Relaxed structures from a DFT study of CH3O adsorbed on Ir(111)

They can include metastable forms and reference structures, such as a clean host or a free molecule. Learned potentials proposed many of the starting structures, and made any amorphous part.

A slab (CH3Ir96O), relaxed in rev-vdW-DF2 with the first 64 atoms held:
101
Lattice="10.9144 0 0 -5.4572 9.4522 0 0 0 27.5" pbc="T T F"
Ir 1.364 0.788 6
Ir 4.093 0.788 6
Ir 6.822 0.788 6
Ir 9.55 0.788 6
Ir 0 3.151 6
Ir 2.729 3.151 6
Ir 5.457 3.151 6
Ir 8.186 3.151 6
Ir -1.364 5.514 6
Ir 1.364 5.514 6
Ir 4.093 5.514 6
Ir 6.822 5.514 6
Ir -2.729 7.877 6
Ir 0 7.877 6
Ir 2.729 7.877 6
Ir 5.457 7.877 6
Ir 0 0 8.228
Ir 2.729 0 8.228
Ir 5.457 0 8.228
Ir 8.186 0 8.228
Ir -1.364 2.363 8.228
Ir 1.364 2.363 8.228
Ir 4.093 2.363 8.228
Ir 6.822 2.363 8.228
Ir -2.729 4.726 8.228
Ir 0 4.726 8.228
Ir 2.729 4.726 8.228
Ir 5.457 4.726 8.228
Ir -4.093 7.089 8.228
Ir -1.364 7.089 8.228
Ir 1.364 7.089 8.228
Ir 4.093 7.089 8.228
Ir 0 1.575 10.456
Ir 2.729 1.575 10.456
Ir 5.457 1.575 10.456
Ir 8.186 1.575 10.456
Ir -1.364 3.938 10.456
Ir 1.364 3.938 10.456
Ir 4.093 3.938 10.456
Ir 6.822 3.938 10.456
Ir -2.729 6.301 10.456
Ir 0 6.301 10.456
Ir 2.729 6.301 10.456
Ir 5.457 6.301 10.456
Ir -4.093 8.665 10.456
Ir -1.364 8.665 10.456
Ir 1.364 8.665 10.456
Ir 4.093 8.665 10.456
Ir 1.364 0.788 12.684
Ir 4.093 0.788 12.684
Ir 6.822 0.788 12.684
Ir 9.55 0.788 12.684
Ir 0 3.151 12.684
Ir 2.729 3.151 12.684
Ir 5.457 3.151 12.684
Ir 8.186 3.151 12.684
Ir -1.364 5.514 12.684
Ir 1.364 5.514 12.684
Ir 4.093 5.514 12.684
Ir 6.822 5.514 12.684
Ir -2.729 7.877 12.684
Ir 0 7.877 12.684
Ir 2.729 7.877 12.684
Ir 5.457 7.877 12.684
Ir 0.001 0.001 14.895
Ir 8.194 0.003 14.896
Ir -1.358 2.385 14.935
Ir 1.366 2.363 14.899
Ir 4.097 2.361 14.899
Ir 6.827 2.361 14.901
Ir -2.704 4.714 14.936
Ir -0.004 4.718 14.922
Ir 2.73 4.725 14.899
Ir 5.466 4.725 14.898
Ir -4.089 7.083 14.897
Ir -1.358 7.083 14.897
Ir 1.367 7.083 14.896
Ir 4.097 7.087 14.896
Ir 0.004 9.45 14.898
Ir -2.725 9.45 14.899
Ir 0.029 1.544 17.077
Ir 8.181 1.545 17.076
Ir 2.74 1.568 17.083
Ir 5.465 1.564 17.081
Ir 1.399 3.928 17.076
Ir 4.104 3.931 17.082
Ir 6.8 3.93 17.08
Ir -2.728 6.323 17.078
Ir 0.016 6.315 17.074
Ir 2.738 6.294 17.08
Ir 5.463 6.299 17.081
Ir -4.08 8.657 17.082
Ir -1.352 8.659 17.082
Ir 1.377 8.655 17.085
Ir 4.104 8.655 17.079
Ir -1.376 3.919 17.2
O -1.298 3.982 19.158
H 8.512 2.307 19.735
H 7.607 3.854 19.706
C 8.599 3.399 19.928
H 8.846 3.565 20.991

A slab (CH3Ir96O), relaxed in rev-vdW-DF2 with the first 64 atoms held:
101
Lattice="10.9144 0 0 -5.4572 9.4522 0 0 0 27.5" pbc="T T F"
Ir 1.364 0.788 6
Ir 4.093 0.788 6
Ir 6.822 0.788 6
Ir 9.55 0.788 6
Ir 0 3.151 6
Ir 2.729 3.151 6
Ir 5.457 3.151 6
Ir 8.186 3.151 6
Ir -1.364 5.514 6
Ir 1.364 5.514 6
Ir 4.093 5.514 6
Ir 6.822 5.514 6
Ir -2.729 7.877 6
Ir 0 7.877 6
Ir 2.729 7.877 6
Ir 5.457 7.877 6
Ir 0 0 8.228
Ir 2.729 0 8.228
Ir 5.457 0 8.228
Ir 8.186 0 8.228
Ir -1.364 2.363 8.228
Ir 1.364 2.363 8.228
Ir 4.093 2.363 8.228
Ir 6.822 2.363 8.228
Ir -2.729 4.726 8.228
Ir 0 4.726 8.228
Ir 2.729 4.726 8.228
Ir 5.457 4.726 8.228
Ir -4.093 7.089 8.228
Ir -1.364 7.089 8.228
Ir 1.364 7.089 8.228
Ir 4.093 7.089 8.228
Ir 0 1.575 10.456
Ir 2.729 1.575 10.456
Ir 5.457 1.575 10.456
Ir 8.186 1.575 10.456
Ir -1.364 3.938 10.456
Ir 1.364 3.938 10.456
Ir 4.093 3.938 10.456
Ir 6.822 3.938 10.456
Ir -2.729 6.301 10.456
Ir 0 6.301 10.456
Ir 2.729 6.301 10.456
Ir 5.457 6.301 10.456
Ir -4.093 8.665 10.456
Ir -1.364 8.665 10.456
Ir 1.364 8.665 10.456
Ir 4.093 8.665 10.456
Ir 1.364 0.788 12.684
Ir 4.093 0.788 12.684
Ir 6.822 0.788 12.684
Ir 9.55 0.788 12.684
Ir 0 3.151 12.684
Ir 2.729 3.151 12.684
Ir 5.457 3.151 12.684
Ir 8.186 3.151 12.684
Ir -1.364 5.514 12.684
Ir 1.364 5.514 12.684
Ir 4.093 5.514 12.684
Ir 6.822 5.514 12.684
Ir -2.729 7.877 12.684
Ir 0 7.877 12.684
Ir 2.729 7.877 12.684
Ir 5.457 7.877 12.684
Ir 0.007 0.026 14.945
Ir -1.358 2.361 14.894
Ir 1.368 2.361 14.892
Ir 4.098 2.36 14.9
Ir 6.824 2.36 14.898
Ir -2.699 4.709 14.945
Ir 0.004 4.722 14.894
Ir 2.71 4.707 14.945
Ir 5.462 4.726 14.896
Ir -4.09 7.085 14.896
Ir -1.361 7.088 14.898
Ir 1.367 7.086 14.901
Ir 4.097 7.087 14.89
Ir -2.723 9.449 14.9
Ir 0.005 9.449 14.898
Ir 2.732 9.451 14.901
Ir 0.014 1.518 17.108
Ir 2.773 1.55 17.079
Ir 5.471 1.57 17.088
Ir 8.166 1.552 17.079
Ir 4.122 3.932 17.085
Ir 6.818 3.931 17.085
Ir -1.399 3.958 17.113
Ir 1.421 3.955 17.108
Ir -2.724 6.309 17.085
Ir 0.01 6.33 17.079
Ir 2.746 6.305 17.084
Ir 5.464 6.298 17.079
Ir -4.073 8.642 17.085
Ir 4.099 8.648 17.084
Ir -1.353 8.655 17.088
Ir 1.379 8.656 17.088
O 0.006 3.147 18.568
C -0.006 3.154 20.008
H -0.912 2.633 20.349
H -0.01 4.199 20.349
H 0.896 2.635 20.362

A slab (CH3Ir96O), relaxed in rev-vdW-DF2 with the first 64 atoms held:
101
Lattice="10.9144 0 0 -5.4572 9.4522 0 0 0 27.5" pbc="T T F"
Ir 1.364 0.788 6
Ir 4.093 0.788 6
Ir 6.822 0.788 6
Ir 9.55 0.788 6
Ir 0 3.151 6
Ir 2.729 3.151 6
Ir 5.457 3.151 6
Ir 8.186 3.151 6
Ir -1.364 5.514 6
Ir 1.364 5.514 6
Ir 4.093 5.514 6
Ir 6.822 5.514 6
Ir -2.729 7.877 6
Ir 0 7.877 6
Ir 2.729 7.877 6
Ir 5.457 7.877 6
Ir 0 0 8.228
Ir 2.729 0 8.228
Ir 5.457 0 8.228
Ir 8.186 0 8.228
Ir -1.364 2.363 8.228
Ir 1.364 2.363 8.228
Ir 4.093 2.363 8.228
Ir 6.822 2.363 8.228
Ir -2.729 4.726 8.228
Ir 0 4.726 8.228
Ir 2.729 4.726 8.228
Ir 5.457 4.726 8.228
Ir -4.093 7.089 8.228
Ir -1.364 7.089 8.228
Ir 1.364 7.089 8.228
Ir 4.093 7.089 8.228
Ir 0 1.575 10.456
Ir 2.729 1.575 10.456
Ir 5.457 1.575 10.456
Ir 8.186 1.575 10.456
Ir -1.364 3.938 10.456
Ir 1.364 3.938 10.456
Ir 4.093 3.938 10.456
Ir 6.822 3.938 10.456
Ir -2.729 6.301 10.456
Ir 0 6.301 10.456
Ir 2.729 6.301 10.456
Ir 5.457 6.301 10.456
Ir -4.093 8.665 10.456
Ir -1.364 8.665 10.456
Ir 1.364 8.665 10.456
Ir 4.093 8.665 10.456
Ir 1.364 0.788 12.684
Ir 4.093 0.788 12.684
Ir 6.822 0.788 12.684
Ir 9.55 0.788 12.684
Ir 0 3.151 12.684
Ir 2.729 3.151 12.684
Ir 5.457 3.151 12.684
Ir 8.186 3.151 12.684
Ir -1.364 5.514 12.684
Ir 1.364 5.514 12.684
Ir 4.093 5.514 12.684
Ir 6.822 5.514 12.684
Ir -2.729 7.877 12.684
Ir 0 7.877 12.684
Ir 2.729 7.877 12.684
Ir 5.457 7.877 12.684
Ir 2.732 -0.001 14.89
Ir 6.824 2.347 14.89
Ir 9.554 2.347 14.894
Ir 1.365 2.362 14.893
Ir 4.1 2.359 14.896
Ir -2.724 4.723 14.898
Ir 0.003 4.722 14.901
Ir 2.734 4.725 14.899
Ir 5.461 4.722 14.898
Ir -4.085 7.09 14.906
Ir -1.361 7.092 14.901
Ir 1.366 7.084 14.902
Ir 4.099 7.085 14.9
Ir -5.426 9.433 14.948
Ir -0.022 9.429 14.945
Ir 2.733 9.442 14.907
Ir 0.004 1.579 17.084
Ir 2.735 1.632 17.058
Ir 5.476 1.574 17.081
Ir 8.193 1.566 17.082
Ir -1.35 3.914 17.082
Ir 1.37 3.939 17.083
Ir 4.114 3.938 17.085
Ir 6.832 3.916 17.081
Ir -2.715 6.221 17.051
Ir 0.02 6.282 17.083
Ir 2.742 6.295 17.088
Ir 5.46 6.282 17.082
Ir 4.104 8.647 17.088
Ir -4.075 8.675 17.146
Ir -1.357 8.677 17.144
Ir 1.379 8.65 17.089
O -2.715 8.409 18.774
H 2.73 0.884 19.622
C -2.722 9.271 19.921
H -3.626 9.048 20.507
H -1.818 9.058 20.51

A slab (CH3Ir96O), relaxed in rev-vdW-DF2 with the first 64 atoms held:
101
Lattice="10.9144 0 0 -5.4572 9.4522 0 0 0 27.5" pbc="T T F"
Ir 1.364 0.788 6
Ir 4.093 0.788 6
Ir 6.822 0.788 6
Ir 9.55 0.788 6
Ir 0 3.151 6
Ir 2.729 3.151 6
Ir 5.457 3.151 6
Ir 8.186 3.151 6
Ir -1.364 5.514 6
Ir 1.364 5.514 6
Ir 4.093 5.514 6
Ir 6.822 5.514 6
Ir -2.729 7.877 6
Ir 0 7.877 6
Ir 2.729 7.877 6
Ir 5.457 7.877 6
Ir 0 0 8.228
Ir 2.729 0 8.228
Ir 5.457 0 8.228
Ir 8.186 0 8.228
Ir -1.364 2.363 8.228
Ir 1.364 2.363 8.228
Ir 4.093 2.363 8.228
Ir 6.822 2.363 8.228
Ir -2.729 4.726 8.228
Ir 0 4.726 8.228
Ir 2.729 4.726 8.228
Ir 5.457 4.726 8.228
Ir -4.093 7.089 8.228
Ir -1.364 7.089 8.228
Ir 1.364 7.089 8.228
Ir 4.093 7.089 8.228
Ir 0 1.575 10.456
Ir 2.729 1.575 10.456
Ir 5.457 1.575 10.456
Ir 8.186 1.575 10.456
Ir -1.364 3.938 10.456
Ir 1.364 3.938 10.456
Ir 4.093 3.938 10.456
Ir 6.822 3.938 10.456
Ir -2.729 6.301 10.456
Ir 0 6.301 10.456
Ir 2.729 6.301 10.456
Ir 5.457 6.301 10.456
Ir -4.093 8.665 10.456
Ir -1.364 8.665 10.456
Ir 1.364 8.665 10.456
Ir 4.093 8.665 10.456
Ir 1.364 0.788 12.684
Ir 4.093 0.788 12.684
Ir 6.822 0.788 12.684
Ir 9.55 0.788 12.684
Ir 0 3.151 12.684
Ir 2.729 3.151 12.684
Ir 5.457 3.151 12.684
Ir 8.186 3.151 12.684
Ir -1.364 5.514 12.684
Ir 1.364 5.514 12.684
Ir 4.093 5.514 12.684
Ir 6.822 5.514 12.684
Ir -2.729 7.877 12.684
Ir 0 7.877 12.684
Ir 2.729 7.877 12.684
Ir 5.457 7.877 12.684
Ir 2.732 -0.001 14.898
Ir -1.358 2.389 14.945
Ir 1.369 2.361 14.9
Ir 4.098 2.36 14.898
Ir 6.825 2.362 14.901
Ir -2.723 4.724 14.894
Ir 0.003 4.724 14.892
Ir 2.734 4.723 14.9
Ir 5.46 4.723 14.898
Ir -4.063 7.072 14.945
Ir -1.36 7.085 14.894
Ir 1.345 7.071 14.945
Ir 4.098 7.089 14.896
Ir -5.455 9.448 14.896
Ir 0.003 9.45 14.901
Ir 2.733 9.45 14.89
Ir 0.02 1.554 17.085
Ir 2.74 1.567 17.088
Ir 5.472 1.567 17.088
Ir 8.191 1.559 17.084
Ir -1.351 3.882 17.108
Ir 1.408 3.913 17.079
Ir 4.106 3.933 17.088
Ir 6.801 3.916 17.079
Ir -2.764 6.322 17.114
Ir 0.056 6.318 17.108
Ir 2.758 6.295 17.085
Ir 5.453 6.294 17.085
Ir -4.088 8.672 17.085
Ir -1.355 8.693 17.079
Ir 1.381 8.668 17.084
Ir 4.099 8.661 17.079
O -1.359 5.508 18.568
C -1.375 5.508 20.008
H -2.282 4.986 20.344
H -0.476 4.986 20.363
H -1.379 6.551 20.354

A slab (CH3Ir96O), relaxed in rev-vdW-DF2 with the first 64 atoms held:
101
Lattice="10.9144 0 0 -5.4572 9.4522 0 0 0 27.5" pbc="T T F"
Ir 1.364 0.788 6
Ir 4.093 0.788 6
Ir 6.822 0.788 6
Ir 9.55 0.788 6
Ir 0 3.151 6
Ir 2.729 3.151 6
Ir 5.457 3.151 6
Ir 8.186 3.151 6
Ir -1.364 5.514 6
Ir 1.364 5.514 6
Ir 4.093 5.514 6
Ir 6.822 5.514 6
Ir -2.729 7.877 6
Ir 0 7.877 6
Ir 2.729 7.877 6
Ir 5.457 7.877 6
Ir 0 0 8.228
Ir 2.729 0 8.228
Ir 5.457 0 8.228
Ir 8.186 0 8.228
Ir -1.364 2.363 8.228
Ir 1.364 2.363 8.228
Ir 4.093 2.363 8.228
Ir 6.822 2.363 8.228
Ir -2.729 4.726 8.228
Ir 0 4.726 8.228
Ir 2.729 4.726 8.228
Ir 5.457 4.726 8.228
Ir -4.093 7.089 8.228
Ir -1.364 7.089 8.228
Ir 1.364 7.089 8.228
Ir 4.093 7.089 8.228
Ir 0 1.575 10.456
Ir 2.729 1.575 10.456
Ir 5.457 1.575 10.456
Ir 8.186 1.575 10.456
Ir -1.364 3.938 10.456
Ir 1.364 3.938 10.456
Ir 4.093 3.938 10.456
Ir 6.822 3.938 10.456
Ir -2.729 6.301 10.456
Ir 0 6.301 10.456
Ir 2.729 6.301 10.456
Ir 5.457 6.301 10.456
Ir -4.093 8.665 10.456
Ir -1.364 8.665 10.456
Ir 1.364 8.665 10.456
Ir 4.093 8.665 10.456
Ir 1.364 0.788 12.684
Ir 4.093 0.788 12.684
Ir 6.822 0.788 12.684
Ir 9.55 0.788 12.684
Ir 0 3.151 12.684
Ir 2.729 3.151 12.684
Ir 5.457 3.151 12.684
Ir 8.186 3.151 12.684
Ir -1.364 5.514 12.684
Ir 1.364 5.514 12.684
Ir 4.093 5.514 12.684
Ir 6.822 5.514 12.684
Ir -2.729 7.877 12.684
Ir 0 7.877 12.684
Ir 2.729 7.877 12.684
Ir 5.457 7.877 12.684
Ir 0.005 -0.001 14.901
Ir 2.729 0 14.892
Ir 4.125 2.346 14.948
Ir -1.36 2.361 14.898
Ir 1.38 2.368 14.894
Ir 6.824 2.356 14.906
Ir -2.724 4.724 14.898
Ir 0.015 4.732 14.89
Ir 2.739 4.727 14.907
Ir 5.464 4.723 14.9
Ir -4.089 7.085 14.899
Ir -1.357 7.085 14.896
Ir 1.373 7.12 14.945
Ir 4.098 7.09 14.902
Ir 0.002 9.449 14.89
Ir 2.727 9.448 14.901
Ir 0.028 1.575 17.081
Ir 2.727 1.57 17.084
Ir 5.457 1.554 17.147
Ir 8.262 1.603 17.051
Ir -1.34 3.941 17.081
Ir 1.376 3.937 17.082
Ir 4.114 3.938 17.088
Ir 6.84 3.945 17.082
Ir -2.718 6.284 17.085
Ir 0.01 6.286 17.081
Ir 2.748 6.296 17.089
Ir 5.469 6.293 17.088
Ir -1.411 8.63 17.058
Ir -4.091 8.659 17.083
Ir 1.356 8.652 17.145
Ir 4.12 8.657 17.083
O 6.359 0.507 18.778
H -0.785 9.007 19.607
C 5.599 0.076 19.915
H 5.34 0.966 20.507
H 0.77 8.842 20.503
